Relaxed structures from a DFT study of atomic Al adsorbed on Rh(111) precovered with 11.9 AlF per nm²

They can include metastable forms and reference structures, such as a clean host or a free molecule. Learned potentials proposed many of the starting structures, and made any amorphous part.

A slab (Al13F12Rh64), relaxed in rev-vdW-DF2 with the first 32 atoms held:
89
Lattice="10.7803 0 0 -5.3901 9.336 0 0 0 22.5" pbc="T T F"
Rh 0 1.556 6
Rh 2.695 1.556 6
Rh 5.39 1.556 6
Rh 8.085 1.556 6
Rh -1.347 3.89 6
Rh 1.347 3.89 6
Rh 4.043 3.89 6
Rh 6.738 3.89 6
Rh -2.695 6.224 6
Rh 0 6.224 6
Rh 2.695 6.224 6
Rh 5.39 6.224 6
Rh -4.043 8.558 6
Rh -1.348 8.558 6
Rh 1.348 8.558 6
Rh 4.043 8.558 6
Rh 1.347 0.778 8.2
Rh 4.043 0.778 8.2
Rh 6.738 0.778 8.2
Rh 9.433 0.778 8.2
Rh 0 3.112 8.2
Rh 2.695 3.112 8.2
Rh 5.39 3.112 8.2
Rh 8.085 3.112 8.2
Rh -1.347 5.446 8.2
Rh 1.347 5.446 8.2
Rh 4.043 5.446 8.2
Rh 6.738 5.446 8.2
Rh -2.695 7.78 8.2
Rh 0 7.78 8.2
Rh 2.695 7.78 8.2
Rh 5.39 7.78 8.2
Rh -1.341 2.345 10.347
Rh 2.678 9.326 10.343
Rh 2.709 0.004 10.361
Rh 5.394 0 10.382
Rh 1.351 2.346 10.371
Rh 4.042 2.345 10.376
Rh 6.729 2.338 10.358
Rh -2.698 4.674 10.384
Rh 0.001 4.676 10.383
Rh 2.699 4.676 10.39
Rh 5.384 4.668 10.384
Rh -1.344 7 10.394
Rh 1.347 6.99 10.393
Rh 4.041 6.995 10.39
Rh 6.731 6.998 10.385
Rh 5.384 9.331 10.366
Rh 8.081 1.548 12.504
Rh 2.688 1.561 12.544
Rh 0.01 1.573 12.586
Rh 5.37 1.566 12.62
Rh -1.33 3.879 12.644
Rh 6.718 3.87 12.645
Rh 1.337 8.548 12.617
Rh -4.033 8.594 12.56
Rh 4.022 8.58 12.619
Rh 1.349 3.876 12.656
Rh 4.024 3.866 12.685
Rh 0.01 6.231 12.656
Rh 2.67 6.229 12.668
Rh 5.379 6.22 12.683
Rh -2.69 6.254 12.679
Rh -1.361 8.589 12.655
Al 8.083 4.648 14.51
Al 0.183 0.128 14.555
Al 5.332 0.059 14.616
Al 6.758 2.256 14.602
Al 9.44 2.276 14.575
Al 5.356 4.548 14.624
Al 0.074 4.629 14.631
Al 2.655 4.561 14.623
Al -1.296 7.104 14.623
Al 4.014 7.074 14.584
Al -4.03 7.161 14.56
Al 2.629 9.322 14.613
Al 2.778 1.592 14.881
F 6.766 5.406 15.722
F -1.309 5.483 15.721
F -2.711 7.602 15.743
F 1.419 0.841 15.788
F 4.103 0.841 15.803
F 2.779 3.122 15.8
F -0.256 3.183 15.769
F 5.631 3.17 15.804
F 1.371 5.221 15.76
F 4.05 5.418 15.773
F -0.146 7.93 15.757
F 2.975 7.936 15.828

A slab (Al13F12Rh64), relaxed in rev-vdW-DF2 with the first 32 atoms held:
89
Lattice="10.7803 0 0 -5.3901 9.336 0 0 0 22.5" pbc="T T F"
Rh 0 1.556 6
Rh 2.695 1.556 6
Rh 5.39 1.556 6
Rh 8.085 1.556 6
Rh -1.347 3.89 6
Rh 1.347 3.89 6
Rh 4.043 3.89 6
Rh 6.738 3.89 6
Rh -2.695 6.224 6
Rh 0 6.224 6
Rh 2.695 6.224 6
Rh 5.39 6.224 6
Rh -4.043 8.558 6
Rh -1.348 8.558 6
Rh 1.348 8.558 6
Rh 4.043 8.558 6
Rh 1.347 0.778 8.2
Rh 4.043 0.778 8.2
Rh 6.738 0.778 8.2
Rh 9.433 0.778 8.2
Rh 0 3.112 8.2
Rh 2.695 3.112 8.2
Rh 5.39 3.112 8.2
Rh 8.085 3.112 8.2
Rh -1.347 5.446 8.2
Rh 1.347 5.446 8.2
Rh 4.043 5.446 8.2
Rh 6.738 5.446 8.2
Rh -2.695 7.78 8.2
Rh 0 7.78 8.2
Rh 2.695 7.78 8.2
Rh 5.39 7.78 8.2
Rh 5.383 4.683 10.311
Rh 4.028 6.995 10.346
Rh 10.778 0.001 10.382
Rh 1.354 2.34 10.377
Rh 4.041 2.324 10.362
Rh 6.718 2.332 10.352
Rh 9.425 2.323 10.386
Rh -2.691 4.661 10.373
Rh -0.001 4.681 10.387
Rh 2.683 4.679 10.382
Rh -4.024 7.019 10.363
Rh -1.348 7.002 10.414
Rh 1.333 7.007 10.418
Rh -2.697 9.327 10.398
Rh -0.009 9.325 10.412
Rh 2.684 9.32 10.378
Rh 4.072 3.909 12.537
Rh 6.688 3.884 12.521
Rh 5.393 6.223 12.486
Rh 8.047 1.54 12.591
Rh 0.003 1.571 12.616
Rh 2.698 1.582 12.592
Rh 1.359 3.884 12.637
Rh 4.022 8.528 12.56
Rh 5.342 1.57 12.665
Rh -1.329 3.86 12.659
Rh -2.708 6.195 12.673
Rh 2.715 6.223 12.709
Rh -4.037 8.589 12.75
Rh -1.391 8.567 12.728
Rh 0.005 6.203 12.75
Rh 1.314 8.556 12.795
Al 10.663 0.022 14.51
Al 6.632 2.423 14.542
Al 2.829 3.272 14.474
Al 8.003 4.525 14.497
Al 4.258 5.578 14.487
Al 6.623 6.939 14.507
Al 9.408 2.248 14.602
Al -1.43 6.975 14.639
Al 2.798 9.229 14.595
Al 5.224 0.103 14.666
Al 0.141 4.495 14.653
Al 1.479 6.882 14.695
Al 2.441 0.584 14.779
F 3.673 4.397 15.723
F -1.392 5.375 15.709
F 5.353 6.416 15.744
F 2.34 2.224 15.794
F -0.261 3.127 15.817
F 1.18 5.465 15.843
F -2.879 7.335 15.792
F -0.1 7.714 15.759
F 1.038 0.139 15.925
F 3.84 0.332 15.874
F 6.237 1.133 15.87
F 2.447 7.918 15.887

A slab (Al13F12Rh64), relaxed in rev-vdW-DF2 with the first 32 atoms held:
89
Lattice="10.7803 0 0 -5.3901 9.336 0 0 0 22.5" pbc="T T F"
Rh 0 1.556 6
Rh 2.695 1.556 6
Rh 5.39 1.556 6
Rh 8.085 1.556 6
Rh -1.347 3.89 6
Rh 1.347 3.89 6
Rh 4.043 3.89 6
Rh 6.738 3.89 6
Rh -2.695 6.224 6
Rh 0 6.224 6
Rh 2.695 6.224 6
Rh 5.39 6.224 6
Rh -4.043 8.558 6
Rh -1.348 8.558 6
Rh 1.348 8.558 6
Rh 4.043 8.558 6
Rh 1.347 0.778 8.2
Rh 4.043 0.778 8.2
Rh 6.738 0.778 8.2
Rh 9.433 0.778 8.2
Rh 0 3.112 8.2
Rh 2.695 3.112 8.2
Rh 5.39 3.112 8.2
Rh 8.085 3.112 8.2
Rh -1.347 5.446 8.2
Rh 1.347 5.446 8.2
Rh 4.043 5.446 8.2
Rh 6.738 5.446 8.2
Rh -2.695 7.78 8.2
Rh 0 7.78 8.2
Rh 2.695 7.78 8.2
Rh 5.39 7.78 8.2
Rh -1.328 2.343 10.338
Rh 6.72 2.352 10.33
Rh 1.352 2.332 10.365
Rh 4.029 2.344 10.36
Rh -2.701 4.683 10.367
Rh -0.002 4.669 10.369
Rh 2.698 4.677 10.385
Rh 5.387 4.679 10.388
Rh -4.046 7.009 10.407
Rh -1.353 7.005 10.379
Rh 1.34 6.987 10.401
Rh 4.04 6.996 10.405
Rh -2.705 9.331 10.39
Rh 0.006 9.325 10.374
Rh 2.692 9.33 10.373
Rh 5.385 9.325 10.404
Rh 5.37 1.582 12.538
Rh 8.075 1.564 12.485
Rh 0.018 1.569 12.628
Rh 2.694 1.566 12.567
Rh 1.352 3.847 12.599
Rh -1.391 3.877 12.56
Rh 4.064 3.86 12.64
Rh 6.753 3.899 12.616
Rh -2.711 6.208 12.622
Rh -1.37 8.596 12.624
Rh -0.02 6.212 12.693
Rh 2.683 6.186 12.737
Rh 5.392 6.216 12.733
Rh 1.34 8.545 12.687
Rh -4.021 8.574 12.745
Rh 4.03 8.561 12.7
Al 5.258 0.196 14.504
Al 6.702 2.324 14.482
Al 9.378 2.343 14.511
Al -0.048 4.545 14.453
Al -1.403 7.1 14.5
Al 0.049 0.123 14.61
Al 8.038 0.162 14.58
Al 2.696 4.301 14.569
Al 5.482 4.575 14.628
Al -3.972 6.943 14.644
Al 1.321 6.963 14.644
Al 4.014 6.977 14.623
Al 2.631 1.352 14.895
F 1.297 5.205 15.706
F 3.991 5.23 15.73
F 4.026 0.663 15.825
F 2.657 2.936 15.795
F 5.762 3.169 15.804
F -0.718 3.515 15.808
F 6.552 5.526 15.769
F -2.619 7.411 15.815
F -0.043 7.477 15.825
F 5.327 7.767 15.791
F 1.285 0.691 15.897
F 2.666 7.446 15.879

A slab (Al13F12Rh64), relaxed in rev-vdW-DF2 with the first 32 atoms held:
89
Lattice="10.7803 0 0 -5.3901 9.336 0 0 0 22.5" pbc="T T F"
Rh 0 1.556 6
Rh 2.695 1.556 6
Rh 5.39 1.556 6
Rh 8.085 1.556 6
Rh -1.347 3.89 6
Rh 1.347 3.89 6
Rh 4.043 3.89 6
Rh 6.738 3.89 6
Rh -2.695 6.224 6
Rh 0 6.224 6
Rh 2.695 6.224 6
Rh 5.39 6.224 6
Rh -4.043 8.558 6
Rh -1.348 8.558 6
Rh 1.348 8.558 6
Rh 4.043 8.558 6
Rh 1.347 0.778 8.2
Rh 4.043 0.778 8.2
Rh 6.738 0.778 8.2
Rh 9.433 0.778 8.2
Rh 0 3.112 8.2
Rh 2.695 3.112 8.2
Rh 5.39 3.112 8.2
Rh 8.085 3.112 8.2
Rh -1.347 5.446 8.2
Rh 1.347 5.446 8.2
Rh 4.043 5.446 8.2
Rh 6.738 5.446 8.2
Rh -2.695 7.78 8.2
Rh 0 7.78 8.2
Rh 2.695 7.78 8.2
Rh 5.39 7.78 8.2
Rh 5.39 4.667 10.323
Rh 4.029 7 10.339
Rh 10.77 0.003 10.378
Rh 1.35 2.333 10.352
Rh 4.048 2.312 10.363
Rh 6.719 2.336 10.38
Rh 9.414 2.329 10.385
Rh -2.688 4.667 10.379
Rh 0.009 4.686 10.382
Rh 2.692 4.675 10.35
Rh -4.031 7.011 10.361
Rh -1.357 7.009 10.427
Rh 1.323 7.005 10.405
Rh -2.701 9.335 10.408
Rh -0.015 9.326 10.419
Rh 2.68 9.32 10.383
Rh 1.393 3.88 12.531
Rh 4.065 3.898 12.538
Rh 5.364 6.209 12.477
Rh 8.057 1.546 12.616
Rh 0.003 1.595 12.593
Rh 2.678 1.634 12.61
Rh -1.302 3.878 12.642
Rh 6.717 3.896 12.569
Rh 2.724 6.201 12.617
Rh 4.015 8.538 12.584
Rh -2.719 6.22 12.694
Rh 1.356 8.536 12.744
Rh -4.086 8.575 12.696
Rh 5.365 1.581 12.754
Rh -0.012 6.217 12.816
Rh -1.41 8.577 12.776
Al 10.679 0.103 14.513
Al 8.13 4.586 14.512
Al 4.102 5.421 14.469
Al 6.494 6.902 14.486
Al 2.518 0.306 14.584
Al 9.432 2.314 14.614
Al 6.736 2.471 14.626
Al 0.351 4.429 14.579
Al 1.593 6.828 14.598
Al 0.007 9.308 14.592
Al 3.928 2.697 14.653
Al -1.466 7.007 14.72
Al 2.787 9.269 14.672
F 3.395 4.195 15.661
F 5.271 6.202 15.704
F 1.148 0.459 15.817
F 6.646 0.707 15.796
F 3.538 1.258 15.823
F 5.442 2.93 15.794
F -0.114 3.177 15.792
F -1.601 5.498 15.821
F 1.117 5.543 15.829
F -3.041 7.527 15.761
F 2.484 7.808 15.85
F -0.423 8.027 15.9

A slab (Al12F12Rh64), relaxed in rev-vdW-DF2 with the first 32 atoms held:
88
Lattice="10.7803 0 0 -5.3901 9.336 0 0 0 22.5" pbc="T T F"
Rh 0 1.556 6
Rh 2.695 1.556 6
Rh 5.39 1.556 6
Rh 8.085 1.556 6
Rh -1.347 3.89 6
Rh 1.347 3.89 6
Rh 4.043 3.89 6
Rh 6.738 3.89 6
Rh -2.695 6.224 6
Rh 0 6.224 6
Rh 2.695 6.224 6
Rh 5.39 6.224 6
Rh -4.043 8.558 6
Rh -1.348 8.558 6
Rh 1.348 8.558 6
Rh 4.043 8.558 6
Rh 1.347 0.778 8.2
Rh 4.043 0.778 8.2
Rh 6.738 0.778 8.2
Rh 9.433 0.778 8.2
Rh 0 3.112 8.2
Rh 2.695 3.112 8.2
Rh 5.39 3.112 8.2
Rh 8.085 3.112 8.2
Rh -1.347 5.446 8.2
Rh 1.347 5.446 8.2
Rh 4.043 5.446 8.2
Rh 6.738 5.446 8.2
Rh -2.695 7.78 8.2
Rh 0 7.78 8.2
Rh 2.695 7.78 8.2
Rh 5.39 7.78 8.2
Rh 5.38 4.67 10.323
Rh 4.035 6.984 10.348
Rh 0.002 0.007 10.39
Rh 2.688 0.003 10.385
Rh -1.345 2.337 10.416
Rh 1.336 2.335 10.431
Rh 4.036 2.327 10.369
Rh 6.752 2.316 10.366
Rh 0.002 4.685 10.388
Rh 2.677 4.665 10.392
Rh 8.084 4.664 10.379
Rh -4.027 7.016 10.367
Rh -1.351 6.995 10.393
Rh 1.34 7.007 10.392
Rh -0.012 9.328 10.362
Rh 2.701 9.322 10.367
Rh 6.669 3.859 12.52
Rh 5.389 6.213 12.496
Rh 4.041 8.529 12.518
Rh 5.373 1.55 12.599
Rh -1.339 3.938 12.641
Rh 4.045 3.892 12.562
Rh -1.371 8.575 12.597
Rh 1.337 8.602 12.582
Rh 8.115 1.52 12.687
Rh 2.71 1.57 12.668
Rh 1.318 3.929 12.695
Rh -2.723 6.246 12.683
Rh 2.718 6.235 12.681
Rh 0.011 6.281 12.733
Rh -4.054 8.608 12.665
Rh 0 1.546 12.814
Al 6.693 2.3 14.526
Al 2.701 3.208 14.52
Al 7.851 4.602 14.451
Al 4.224 5.477 14.482
Al 6.474 7.105 14.507
Al 4.64 0.448 14.65
Al -1.265 2.594 14.648
Al -1.476 7.15 14.644
Al 1.746 7.349 14.593
Al 9.4 0.044 14.685
Al 1.559 0.725 14.734
Al 0.243 4.913 14.747
F -0.219 8.233 15.632
F 3.157 0.354 15.707
F 3.588 4.289 15.74
F 5.223 6.416 15.717
F 2.835 8.374 15.723
F 5.678 1.494 15.822
F 1.838 2.274 15.797
F -1.098 5.798 15.796
F 1.385 6.012 15.804
F -3.036 7.348 15.779
F -5.211 9.308 15.819
F -0.263 3.531 15.88
